Relaxed structures: amorphous Al56La30Hf14 oxynitride with 13% N

A learned potential made each cell by melting and quenching, and DFT then relaxed it at 0 K.

A cell of the glass, with its volume free (Al22Hf6La12N8O51), relaxed in r2SCAN+rVV10:
99
Lattice="11.0872 0 0 0 11.0872 0 0 0 11.0872" pbc="T T T"
Hf 2.775 6.248 0.041
Al 5.093 0.717 0.249
N 5.207 9.989 0.442
La 1.577 10.602 0.398
O 8.753 3.124 0.493
O 6.788 7.369 0.476
O 3.486 1.107 0.914
O 6.359 1.68 1.017
Al 0.232 7.326 1.021
La 8.396 5.499 1.13
O 10.692 5.649 1.094
Al 6.586 8.984 1.158
O 10.992 1.075 1.298
O 4.393 5.885 1.256
N 8.193 9.867 1.341
O 1.755 6.453 1.942
La 8.511 1.131 1.988
O 0.763 3.554 2.104
Al 4.35 9.856 2.107
O 10.864 8.531 2.233
O 2.651 9.54 2.167
Al 3.646 1.657 2.566
Al 9.288 9.226 2.641
Al 0.493 1.965 2.718
Al 0.619 5.192 2.724
O 5.601 8.677 2.67
O 7.439 4.198 2.772
O 4.436 3.17 3.005
O 4.654 0.221 3.101
O 2.047 1.382 3.306
Al 6.111 3.313 3.524
La 3.797 5.962 3.489
O 10.149 5.601 3.632
O 8.295 8.055 3.617
O 9.79 10.481 3.774
O 6.976 1.765 3.946
O 10.24 2.052 3.877
Al 6.568 8.462 4.11
La 1.238 9.373 4.132
O 1.787 4.996 4.21
Al 5.735 0.584 4.446
Al 9.435 6.979 4.549
O 2.945 7.866 4.668
La 8.895 3.937 4.784
O 6.585 10.11 4.848
O 5.707 7.153 4.91
O 6.088 4.265 5.056
O 10.863 7.783 5.137
Hf 10.017 0.513 5.44
O 4.625 1.55 5.402
O 8.193 6.151 5.46
La 2.327 2.16 5.592
Al 6.503 5.864 5.824
N 0.837 0.241 5.876
La 1.208 6.209 6.17
Al 3.711 8.205 6.237
O 9.553 2.357 6.452
O 10.21 4.928 6.698
O 5.037 9.153 6.873
O 3.483 6.601 6.957
O 2.297 9.054 6.993
Hf 6.931 10.125 6.962
N 8.95 10.689 7.019
La 5.503 2.885 7.149
O 1.319 3.658 7.304
O 6.667 0.904 7.356
N 6.086 5.427 7.516
O 2.93 1.231 7.575
Al 10.668 3.35 7.636
Hf 1.532 10.642 7.811
Hf 8.684 1.354 8.139
O 3.812 4.115 8.22
Al 4.443 5.783 8.177
Al 9.976 5.816 8.269
O 0.212 6.964 8.254
O 7.619 3.227 8.514
O 10.587 1.83 8.681
Al 2.242 3.767 8.824
Al 7.278 5.1 8.822
O 6.884 9.356 8.795
O 8.479 6.339 8.879
O 10.347 4.342 9.117
O 0.18 9.796 9.155
Al 3.345 1.256 9.31
La 4.585 9.065 9.283
Al 0.362 8.092 9.534
N 2.807 10.619 9.541
O 5.065 1.589 9.748
N 4.313 6.685 9.801
O 2.115 2.371 9.868
O 8.185 0.888 10.022
La 8.755 9.556 10.011
O 1.835 4.934 10.086
Hf 7.085 2.725 10.535
N 6.624 4.734 10.54
O 1.597 7.896 10.827
O 10.198 7.869 10.769
La 0.032 3.183 10.909
Al 5.595 6.158 11.037

A cell of the glass, with its volume free (Al23Hf5La12N7O52), relaxed in r2SCAN+rVV10:
99
Lattice="11.0067 0 0 0 11.0067 0 0 0 11.0067" pbc="T T T"
O 9.185 0.373 0.484
O 10.803 8.268 0.485
Al 3.144 0.358 0.583
O 8.48 3.352 0.553
Al 10.141 4.088 0.617
Al 5.138 2.551 0.895
O 4.583 6.344 1.007
O 8.329 6.829 1.042
Al 1.46 8.013 0.989
O 1.801 1.416 1.071
O 6.491 1.686 1.673
Hf 3.119 4.98 1.772
O 1.797 9.577 1.763
La 10.92 0.185 1.919
O 4.286 10.689 1.872
O 1.827 6.588 1.955
Al 7.864 2.784 2.147
O 4.17 3.137 2.225
O 10.34 4.236 2.325
Al 5.849 0.295 2.547
O 6.846 9.877 2.677
O 7.128 4.239 2.79
La 5.552 7.597 2.766
O 9.069 1.751 2.904
Al 3.077 9.831 2.902
O 1.89 4.251 3.375
O 4.351 5.514 3.446
La 8.942 6.084 3.4
O 3.623 8.346 3.553
Al 0.232 3.73 3.782
O 2.668 0.172 3.897
Al 5.823 4.654 3.883
O 10.556 7.606 3.947
O 5.888 0.735 4.268
La 3.182 2.456 4.262
N 10.444 10.537 4.323
La 1.528 6.59 4.409
Al 7.069 10 4.503
O 6.585 6.178 4.558
O 8.177 8.504 4.66
Hf 9.5 1.394 4.84
N 0.458 2.148 4.76
O 10.524 4.989 4.799
Al 9.899 8.888 4.952
O 5.37 3.406 5.073
O 5.842 8.854 5.087
O 8.052 2.856 5.205
Hf 1.23 10.844 5.262
Al 6.505 2.023 5.394
O 1.608 8.928 5.361
O 8.007 0.052 5.618
Al 6.993 7.518 5.743
La 3.754 8.439 6.143
O 2.608 1.444 6.364
O 2.876 6.259 6.462
O 8.283 6.583 6.534
O 9.928 8.777 6.783
La 9.359 4.368 6.863
O 9.779 1.724 7.017
O 6.429 1.578 7.1
La 4.984 5.138 7.085
O 5.929 7.458 7.234
O 0.775 10.927 7.232
Hf 0.863 2.058 7.278
O 0.677 3.977 7.461
Hf 8.191 0.432 7.738
Al 9.294 7.38 7.712
O 10.509 6.191 7.812
Al 10.915 9.65 8.004
O 7.261 4.391 8.315
N 4.017 9.335 8.265
La 3.884 0.929 8.441
N 4.699 3.146 8.431
O 6.975 9.885 8.447
Al 6.521 2.762 8.518
Al 5.69 8.676 8.523
La 1.509 5.85 8.632
O 1.083 8.513 8.604
O 9.586 10.406 8.88
O 1.765 1.949 9.054
N 4.299 5.847 9.192
N 7.784 1.665 9.316
Al 2.551 9.124 9.334
O 8.812 7.576 9.444
Al 4.109 4.14 9.862
O 5.821 8.032 10.214
O 2.518 10.594 10.195
La 6.974 5.618 10.351
Al 4.272 7.105 10.465
La 8.028 9.646 10.55
Al 9.026 1.883 10.592
O 10.398 5.468 10.628
O 2.677 7.871 10.636
Al 1.553 2.567 10.696
O 10.735 2.632 10.779
O 4.342 1.414 10.853
O 5.582 3.903 10.93
N 2.541 4.125 10.907
Al 9.728 7.033 10.932

A cell of the glass, with its volume free (Al22Hf6La12N8O51), relaxed in r2SCAN+rVV10:
99
Lattice="11.0158 0 0 0 11.0158 0 0 0 11.0158" pbc="T T T"
Al 9.08 0.84 0.026
Hf 0.594 4.163 0.093
La 5.196 1.523 0.235
Hf 10.599 7.28 0.396
O 3.64 6.363 0.532
O 8.624 6.484 0.595
Al 5.247 7.05 0.608
Al 1.129 1.041 0.823
La 7.404 9.251 0.926
O 9.847 3.868 0.985
N 1.193 5.943 0.972
O 5.07 8.73 1.045
La 7.583 4.37 1.201
N 1.273 2.73 1.532
N 8.915 0.102 1.705
O 6.225 0.145 1.797
O 5.987 6.111 1.859
O 10.297 8.44 1.979
Al 2.678 6.114 2.104
O 3.902 1.466 2.174
O 1.04 10.931 2.21
La 3.688 9.971 2.315
Al 7.505 0.934 2.738
O 7.68 2.669 2.746
Hf 2.664 2.771 2.925
O 3.13 4.651 2.936
Hf 10.322 10.245 2.898
O 7.528 8.35 3.02
O 2.885 7.602 3.081
La 10.252 3.076 3.155
Al 6.857 6.748 3.199
O 8.047 5.419 3.462
O 10.061 0.931 4.169
O 10.985 4.916 4.23
O 4.816 9.927 4.278
O 7.387 0.541 4.536
O 1.53 2.428 4.572
O 5.917 7.068 4.629
O 9.552 9.351 4.635
Al 7.631 4.367 4.839
Al 2.774 7.496 4.837
La 9.931 6.798 4.899
O 5.869 4.239 5.111
La 6.929 9.293 5.14
Al 8.798 1.302 5.332
O 8.566 3.002 5.36
O 3.408 5.967 5.447
O 1.115 7.302 5.362
Al 5.116 5.805 5.508
O 3.389 0.857 5.726
O 1.005 10.498 5.707
Al 1.646 1.113 5.817
Al 4.039 10.233 5.819
La 1.535 4.582 5.879
O 8.121 5.628 6.034
Al 10.381 10.066 6.006
O 3.319 8.634 6.11
La 5.318 2.226 6.421
O 9.516 0.466 6.768
O 10.935 5.664 7.142
O 10.12 8.705 7.126
N 5.301 10.521 7.148
O 5.599 6.309 7.185
O 3.504 3.657 7.255
N 1.182 1.925 7.434
Al 7.15 5.51 7.43
La 1.311 8.028 7.602
O 6.396 3.972 7.835
O 7.626 9.257 7.823
O 7.07 1.454 7.951
Hf 10.569 1.331 8.413
Al 2.554 2.621 8.386
La 4.985 8.224 8.385
Al 6.909 10.766 8.407
Al 10.015 4.97 8.453
Al 9.333 9.4 8.626
Al 4.242 11.002 8.614
N 9.61 3.164 8.685
O 2.963 9.799 8.71
O 8.313 5.627 8.757
O 0.123 10.311 8.829
O 3.992 1.678 8.872
O 3.001 6.744 8.956
Hf 7.625 2.956 9.095
La 4.437 4.834 9.162
O 8.606 10.868 9.557
O 2.15 3.677 9.746
O 5.647 10.627 9.738
O 10.786 5.643 9.876
O 9.176 8.187 9.91
Al 1.589 9.987 9.876
Al 7.986 6.844 10.013
N 6.173 7.008 10.043
N 1.152 8.319 10.437
O 5.958 3.664 10.472
O 10.77 1.27 10.636
Al 2.222 6.87 10.569
O 2.345 0.199 10.895
O 7.757 1.986 10.864

A cell of the glass, with its volume free (Al22Hf6La12N8O51), relaxed in r2SCAN+rVV10:
99
Lattice="10.927 0 0 0 10.927 0 0 0 10.927" pbc="T T T"
O 3.984 5.671 0.081
O 4.681 10.531 0.128
La 9.994 0.488 0.159
La 8.754 7.915 0.159
O 6.32 3.614 0.361
N 6.244 7.798 0.403
Al 2.905 10.264 0.397
La 9.703 4.239 0.596
Al 3.098 7.085 0.676
O 0.336 8.782 0.796
O 2.381 2.946 1.262
O 6.646 0.909 1.419
O 8.803 2.211 1.363
O 8.752 9.884 1.445
O 1.797 6.276 1.547
Al 6.968 2.686 1.767
N 9.577 6.377 1.785
O 6.04 5.902 2.093
O 3.919 7.67 2.142
O 2.968 10.758 2.075
La 3.747 4.612 2.307
Hf 0.382 7.417 2.274
Al 5.727 7.757 2.25
Hf 4.83 0.471 2.408
Al 7.48 10.546 2.395
O 0.365 1.305 2.603
O 5.229 2.536 2.638
Al 1.254 2.829 2.602
O 10.84 4.017 2.821
N 5.937 9.62 2.831
O 7.742 3.856 2.923
Al 9.649 5.477 3.522
O 1.488 8.715 3.512
Al 6.724 5.156 3.551
Al 3.099 7.991 3.656
O 7.828 0.438 3.926
La 9.369 2.24 3.94
N 2.517 3.049 3.965
La 1.839 0.24 4.143
O 8.014 6.175 4.223
O 10.84 6.644 4.193
O 5.51 7.462 4.197
O 4.277 0.719 4.32
N 5.214 4.675 4.454
O 2.919 6.436 4.478
Al 5.449 9.204 4.561
Hf 4.423 2.76 4.788
O 3.648 9.149 4.897
O 9.669 4.469 5.106
Al 4.57 6.228 5.148
O 0.209 1.83 5.416
Al 7.026 0.615 5.511
O 6.376 2.234 5.523
La 1.087 4.125 5.567
La 1.028 7.943 5.854
O 6.18 10.049 5.894
Hf 8.538 5.988 6.157
O 10.845 10.056 6.162
O 8.321 0.763 6.679
Al 0.425 0.723 6.777
O 4.533 6.81 6.793
O 2.221 0.712 6.864
N 4.205 3.352 6.851
Al 6.145 3.4 6.87
O 7.433 7.578 7.02
N 7.307 4.806 7.079
O 10.034 7.146 7.113
O 1.537 5.888 7.193
La 3.894 9.805 7.306
La 8.773 9.48 7.487
Al 3.159 2.039 7.796
O 1.506 3.12 7.788
Al 5.926 7.155 7.822
O 1.815 8.785 7.936
O 10.06 4.579 8.053
Al 0.061 6.053 8.123
O 4.494 0.813 8.174
O 10.399 1.289 8.16
Al 8.489 1.526 8.294
O 6.973 2.627 8.266
La 3.391 5.047 8.48
Al 8.156 4.275 8.644
Al 10.852 2.983 8.669
O 5.491 8.682 8.701
O 5.578 5.872 8.981
O 7.99 0.265 9.414
O 9.066 2.893 9.402
O 10.062 9.298 9.437
O 3.379 2.684 9.557
O 0.447 6.648 9.705
Hf 1.005 8.543 9.721
La 5.807 1.461 9.939
O 8.065 5.466 10.047
O 0.487 2.907 10.352
Al 5.039 8.84 10.398
O 1.763 0.435 10.556
Al 2.079 2.217 10.637
N 3.052 8.562 10.55
Hf 6.119 5.654 10.885

A cell of the glass, with its volume free (Al23Hf5La12N7O52), relaxed in r2SCAN+rVV10:
99
Lattice="10.9212 0 0 0 10.9212 0 0 0 10.9212" pbc="T T T"
La 1.364 0.175 0.026
N 9.934 10.742 0.341
O 7.021 0.753 0.488
O 8.393 6.884 0.472
O 3.771 7.027 0.518
Al 10.229 3.427 0.91
N 8.418 3.021 1.012
O 6.225 4.865 1.095
O 2.629 1.917 1.184
O 10.508 5.189 1.342
O 1.495 7.937 1.41
La 10.031 8.368 1.406
Hf 8.809 0.942 1.551
N 5.485 8.958 1.589
La 4.892 0.658 1.702
O 10.904 1.975 1.699
La 3.989 4.727 1.837
O 2.841 10.293 1.839
Hf 3.644 8.322 2.184
Al 1.52 2.41 2.434
La 8.103 5.155 2.365
O 1.734 4.112 2.635
O 8.377 9.999 2.56
O 4.82 2.592 2.919
Al 6.774 9.146 2.906
Al 0.315 5.207 3.083
O 0.206 9.873 3.093
O 7.426 7.512 3.247
Al 1.86 10.376 3.299
O 10.002 4.011 3.415
O 3.994 6.721 3.385
O 10.222 6.934 3.448
O 1.843 1.187 3.739
O 9.156 1.132 3.823
O 5.83 10.276 3.932
O 2.733 9.098 4.099
Al 9.767 10.371 4.073
Al 8.763 7.482 4.357
O 7.687 3.815 4.544
Al 4.873 2.901 4.608
O 5.283 4.65 4.703
O 1.094 5.527 4.679
Hf 9.399 2.84 4.834
Al 4.49 6.231 4.992
O 8.973 9.076 5.003
La 1.179 7.736 5.137
O 3.155 3.135 5.205
Al 1.822 1.948 5.321
O 0.47 3.031 5.527
Al 6.903 5.128 5.489
O 8.485 6.146 5.458
O 5.452 1.553 5.637
Al 5.413 10.629 5.581
O 10.735 10.735 5.634
Al 2.113 4.575 5.778
O 5.936 6.754 5.844
O 3.119 6.095 6.064
O 6.537 9.532 6.522
O 1.902 1.106 6.826
O 8.939 2.233 6.819
O 4.119 10.526 6.784
La 8.5 10.686 6.827
O 6.81 4.291 7.044
Al 9.242 6.411 7.048
O 10.565 7.594 7.016
Al 0.84 10.674 7.042
Al 6.33 7.86 7.227
O 2.237 4.014 7.471
O 1.709 9.183 7.465
O 10.033 4.968 7.663
La 4.315 1.767 7.828
Al 7.731 2.983 7.851
La 0.323 2.884 8.088
N 7.763 6.949 8.071
O 10.581 0.036 8.368
N 4.913 7.813 8.442
Al 0.654 8.054 8.419
Al 7.017 5.357 8.46
Hf 3.806 9.424 8.47
La 3.456 5.639 8.668
N 6.651 1.895 8.752
O 7.94 10.174 9.098
O 8.081 4.13 9.252
O 2.446 1.7 9.413
N 1.473 6.733 9.351
O 5.683 5.068 9.518
O 4.987 10.71 9.48
Al 9.605 10.098 9.637
Al 6.661 0.349 9.697
O 10.394 8.531 9.674
La 10.085 5.782 9.926
O 2.536 9.249 10.069
O 10.826 3.494 10.197
Al 3.146 2.724 10.642
Hf 6.735 3.322 10.677
O 2.988 4.417 10.654
La 6.172 7.39 10.749
Al 2.199 7.612 10.758
O 4.877 2.478 10.879

A cell of the glass, with its volume free (Al22Hf6La12N8O51), relaxed in r2SCAN+rVV10:
99
Lattice="11.0453 0 0 0 11.0453 0 0 0 11.0453" pbc="T T T"
Al 6.126 9.96 0.038
O 6.155 2.487 0.109
O 0.065 5.981 0.074
O 4.465 10.62 0.143
O 2.3 4.462 0.234
O 8.222 7.029 0.493
Al 3.236 0.764 0.658
Al 4.008 7.287 0.858
O 1.506 0.776 1.049
O 8.637 2.532 1.019
Al 9.829 6.743 1.014
O 5.105 5.959 1.13
La 4.327 3.787 1.242
O 2.353 6.914 1.372
Al 1.445 8.393 1.406
O 10.719 8.216 1.499
O 6.894 9.548 1.573
Al 7.005 2.349 1.665
O 0.23 3.327 1.7
Hf 1.136 5.226 1.78
Al 9.597 3.59 2.044
O 3.88 1.507 2.103
O 4.541 8.415 2.137
O 9.576 10.736 2.148
O 9.769 5.415 2.269
La 6.718 7.089 2.466
O 6.861 0.912 2.602
O 6.481 3.749 2.59
Al 7.91 10.552 2.565
O 1.543 9.198 2.958
O 2.399 4.22 3.061
La 4.829 10.588 3.147
La 1.628 1.815 3.337
Hf 10.536 9.326 3.371
N 8.918 7.969 3.463
O 9.049 3.134 3.631
O 0.849 6.235 3.63
Al 7.452 3.846 4.047
Hf 9.791 6.302 4.348
O 7.885 10.258 4.324
O 10.996 0.166 4.444
O 3.107 0.536 4.362
O 7.8 5.518 4.402
Al 1.73 4.846 4.722
La 2.292 8.098 4.96
O 6.37 7.89 5.138
Al 7.99 8.652 5.071
La 8.886 1.265 5.175
O 6.995 2.685 5.266
N 0.004 8.561 5.287
O 1.999 3.216 5.463
O 0.008 4.946 5.547
O 2.979 5.918 5.48
O 4.465 9.854 5.575
Al 0.216 10.289 5.949
Al 3.312 0.12 6.005
O 8.787 7.254 5.974
O 5.664 4.698 6.456
O 1.896 10.242 6.51
Al 5.548 8.899 6.593
Hf 7.031 6.325 6.654
O 9.871 2.472 6.839
Al 4.166 5.578 6.777
Al 6.814 3.367 6.861
O 7.277 9.496 6.922
Al 10.838 3.954 7.029
O 8.124 4.56 7.062
N 9.984 10.81 7.14
O 3.494 1.448 7.156
Al 2.478 2.965 7.152
N 5.08 7.153 7.36
La 10.22 7.855 7.676
O 3.239 4.487 7.821
Al 10.742 1.318 8.042
N 0.93 2.921 8.144
O 10.536 5.394 8.137
O 1.467 7.735 8.096
N 6.856 2.152 8.196
O 4.747 9.629 8.259
Hf 8.302 10.561 8.383
N 7.898 6.702 8.525
Al 8.826 5.153 8.591
La 2.364 9.676 8.927
La 4.968 1.136 9.043
Al 4.993 7.971 9.012
O 0.83 0.373 9.214
La 1.768 5.828 9.344
O 9.458 1.143 9.433
N 9.095 9.127 9.519
O 8.795 4.042 9.875
O 7.014 0.059 10.043
Hf 7.888 2.352 9.963
Al 7.895 7.77 9.976
O 3.71 7.499 10.122
O 6.239 8.411 10.206
O 3.311 1.997 10.45
La 1.005 2.538 10.512
O 1.517 9.265 10.974
La 10.524 10.451 11.027
